Relaxed structures: Fm-3m Au(110) on Pnma CaSnO3(001)

4 cells of Au(110) on 1 of CaSnO3(001), with [1-10] along [100]; the film is strained by −2.3% and −4.1% in the plane and +5.5% along its normal. The learned potential PET-MAD placed the film on the substrate, for up to three pairs of terminations. DFT then relaxed up to 6 Å on each side of the interface, with the rest of the substrate held and the rest of the film rigid, and the same atoms of each slab alone.

The interface (Au32Ca14O42Sn14), relaxed in r2SCAN+rVV10:
102
Lattice="5.6828 0 0 0 7.8854 0 0 0 44.8" pbc="T T F"
O 1.856 0.077 6.974
O 1.857 3.865 6.974
O 5.346 5.914 7.188
Ca 2.968 5.916 7.454
Ca 2.935 1.973 7.723
Sn 0.146 4.022 7.918
Sn 0.145 7.806 7.916
O 5.314 1.972 7.984
O 3.999 4.301 8.902
O 4.001 7.527 8.901
O 1.009 4.285 9.713
O 1.01 7.541 9.712
O 2.567 1.97 9.995
Sn 2.828 3.944 10.587
Ca 5.336 5.914 10.601
Sn 2.829 7.883 10.587
Ca 0.265 1.972 10.683
O 3.052 5.915 11.161
O 4.504 0.44 11.714
O 4.503 3.503 11.714
O 1.7 0.425 12.282
O 1.7 3.517 12.282
O 0.218 5.914 12.799
Ca 3.147 1.971 13.291
Sn 0 0 13.368
Sn 0 3.943 13.368
Ca 2.535 5.914 13.446
O 5.465 1.971 13.938
O 3.982 4.368 14.455
O 3.982 7.46 14.455
O 1.141 4.368 15.037
O 1.141 7.46 15.037
O 2.624 1.971 15.554
Ca 5.377 5.914 16.046
Sn 2.841 0 16.123
Sn 2.841 3.943 16.123
Ca 0.306 1.971 16.201
O 3.059 5.914 16.693
O 4.542 0.425 17.21
O 4.542 3.517 17.21
O 1.7 0.425 17.792
O 1.7 3.517 17.792
O 0.218 5.914 18.309
Ca 3.147 1.971 18.801
Sn 0 0 18.878
Sn 0 3.943 18.878
Ca 2.535 5.914 18.956
O 5.465 1.971 19.448
O 3.982 4.368 19.965
O 3.982 7.46 19.965
O 1.159 4.377 20.541
O 1.159 7.451 20.541
O 2.619 1.97 21.075
Sn 2.85 0.002 21.638
Sn 2.849 3.938 21.636
Ca 5.388 5.915 21.557
Ca 0.321 1.967 21.688
O 3.067 5.913 22.214
O 4.621 0.358 22.601
O 4.619 3.579 22.598
O 1.695 0.416 23.328
O 1.697 3.526 23.33
O 0.29 5.91 23.949
Sn 5.614 3.919 24.343
Sn 5.617 0.018 24.35
Ca 2.593 5.911 24.443
Ca 3.021 1.968 24.519
O 5.52 1.97 24.906
O 3.789 4.155 25.178
O 3.783 7.674 25.169
Au 0.841 3.927 27.078
Au 0.84 7.79 27.073
Au 3.666 3.861 27.288
Au 3.666 7.838 27.29
Au 2.22 1.914 28.643
Au 5.138 1.913 28.646
Au 5.13 5.854 28.644
Au 2.227 5.854 28.657
Au 3.68 7.823 30.149
Au 0.838 3.873 30.203
Au 3.68 3.882 30.154
Au 0.839 7.838 30.2
Au 2.265 1.91 31.717
Au 5.094 1.91 31.714
Au 2.263 5.854 31.7
Au 5.099 5.854 31.699
Au 0.84 3.882 33.237
Au 3.681 3.882 33.237
Au 0.84 7.825 33.237
Au 3.681 7.825 33.237
Au 2.266 1.91 34.764
Au 5.107 1.91 34.764
Au 2.266 5.853 34.764
Au 5.107 5.853 34.764
Au 0.845 3.88 36.372
Au 3.687 3.88 36.372
Au 0.845 7.823 36.372
Au 3.687 7.823 36.372
Au 2.268 1.91 37.789
Au 5.11 1.91 37.789
Au 2.268 5.853 37.789
Au 5.11 5.853 37.789

The strained slab of Fm-3m Au(110) alone (Au32), relaxed in r2SCAN+rVV10:
32
Lattice="5.6828 0 0 0 7.8854 0 0 0 24" pbc="T T F"
Au 0.856 3.875 6.67
Au 3.697 3.875 6.67
Au 0.856 7.817 6.67
Au 3.697 7.817 6.67
Au 2.274 1.903 8.088
Au 5.115 1.903 8.088
Au 2.274 5.846 8.088
Au 5.115 5.846 8.088
Au 0.852 3.874 9.694
Au 3.693 3.874 9.694
Au 0.852 7.817 9.694
Au 3.693 7.817 9.694
Au 2.271 1.903 11.223
Au 5.113 1.903 11.223
Au 2.271 5.846 11.223
Au 5.113 5.846 11.223
Au 0.849 3.875 12.778
Au 3.691 3.875 12.778
Au 0.849 7.817 12.778
Au 3.691 7.817 12.778
Au 2.275 1.903 14.305
Au 5.116 1.903 14.305
Au 2.275 5.846 14.305
Au 5.116 5.846 14.305
Au 0.855 3.873 15.913
Au 3.696 3.873 15.913
Au 0.855 7.815 15.913
Au 3.696 7.815 15.913
Au 2.278 1.902 17.33
Au 5.119 1.902 17.33
Au 2.278 5.845 17.33
Au 5.119 5.845 17.33
